Relaxed structures from a DFT study of these cases:
- the reaction SiMe3Cl → SiC3H9* + Cl* (SiMe3Cl = chlorotrimethylsilane) on bare TiN(100)
- the reaction SiMe3Cl → C3H8ClSi* + H* (by C-H scission, with the H going to the surface's N; SiMe3Cl = chlorotrimethylsilane) on bare TiN(100)
- chlorotrimethylsilane adsorbed on bare TiN(100)
- the reaction SiMe3Cl → SiMe3* + Cl* (SiMe3Cl = chlorotrimethylsilane) on bare TiN(100)

They can include metastable forms and reference structures, such as a clean host or a free molecule. Learned potentials proposed many of the starting structures, and made any amorphous part.

A slab (C3ClH9N52SiTi52), relaxed in r2SCAN+rVV10 with the first 52 atoms held:
118
Lattice="10.77 0 0 0 10.77 0 0 0 25" pbc="T T F"
N 0 0 6
Ti 2.071 0.414 6
N 4.142 0.828 6
Ti 6.214 1.243 6
N 8.285 1.657 6
Ti 10.356 2.071 6
N 1.657 2.485 6
Ti 3.728 2.9 6
N 5.799 3.314 6
Ti 7.87 3.728 6
N 9.942 4.142 6
Ti 1.243 4.557 6
N 3.314 4.971 6
Ti 5.385 5.385 6
N 7.456 5.799 6
Ti 9.527 6.214 6
N 0.828 6.628 6
Ti 2.9 7.042 6
N 4.971 7.456 6
Ti 7.042 7.87 6
N 9.113 8.285 6
Ti 0.414 8.699 6
N 2.485 9.113 6
Ti 4.557 9.527 6
N 6.628 9.942 6
Ti 8.699 10.356 6
Ti 0 0 8.112
N 2.071 0.414 8.112
Ti 4.142 0.828 8.112
N 6.214 1.243 8.112
Ti 8.285 1.657 8.112
N 10.356 2.071 8.112
Ti 1.657 2.485 8.112
N 3.728 2.9 8.112
Ti 5.799 3.314 8.112
N 7.87 3.728 8.112
Ti 9.942 4.142 8.112
N 1.243 4.557 8.112
Ti 3.314 4.971 8.112
N 5.385 5.385 8.112
Ti 7.456 5.799 8.112
N 9.527 6.214 8.112
Ti 0.828 6.628 8.112
N 2.9 7.042 8.112
Ti 4.971 7.456 8.112
N 7.042 7.87 8.112
Ti 9.113 8.285 8.112
N 0.414 8.699 8.112
Ti 2.485 9.113 8.112
N 4.557 9.527 8.112
Ti 6.628 9.942 8.112
N 8.699 10.356 8.112
N 0.005 0.002 10.239
N 4.14 0.831 10.238
Ti 6.193 1.239 10.234
N 8.281 1.659 10.236
Ti 10.367 2.07 10.226
N 1.66 2.485 10.242
Ti 3.72 2.906 10.234
N 5.796 3.314 10.238
Ti 7.864 3.732 10.214
N 9.944 4.143 10.235
Ti 1.268 4.555 10.222
Ti 5.363 5.379 10.216
N 7.451 5.799 10.235
Ti 9.53 6.214 10.214
N 0.829 6.627 10.239
Ti 2.902 7.035 10.23
N 4.97 7.456 10.24
Ti 7.039 7.866 10.215
N 9.116 8.284 10.237
Ti 0.43 8.709 10.235
N 2.486 9.108 10.236
Ti 4.537 9.531 10.242
N 6.627 9.938 10.238
Ti 8.709 10.357 10.227
Ti 2.081 0.412 10.264
N 3.314 4.971 10.266
Ti 8.264 1.672 12.229
Ti 1.641 2.581 12.238
Ti 5.797 3.34 12.233
Ti 9.916 4.144 12.224
Ti 7.461 5.802 12.225
Ti 0.819 6.601 12.235
Ti 4.989 7.448 12.235
Ti 9.115 8.266 12.229
Ti 6.651 9.923 12.23
Ti 10.675 10.764 12.236
Ti 4.245 0.839 12.261
N 3.731 2.892 12.335
N 5.403 5.391 12.343
Ti 2.494 9.022 12.257
N 6.226 1.248 12.389
N 10.349 2.076 12.372
N 7.867 3.734 12.382
N 1.22 4.554 12.351
Ti 3.328 4.994 12.44
N 9.523 6.211 12.383
N 2.9 7.045 12.357
N 7.048 7.864 12.383
N 0.406 8.696 12.377
N 4.566 9.522 12.387
N 8.697 10.354 12.399
N 2.065 0.42 12.656
Si 2.268 0.311 14.402
H 4.838 0.735 14.508
H 2.787 8.521 14.534
Cl 3.305 4.947 14.834
C 3.901 1.049 14.993
H 3.866 2.141 15.008
C 2.181 9.299 15.022
H 10.693 0.926 15.081
H 0.981 2.341 15.097
H 1.154 8.934 15.063
C 0.938 1.267 15.31
H 4.017 0.702 16.026
H 2.569 9.316 16.046
H 1.094 1.15 16.387
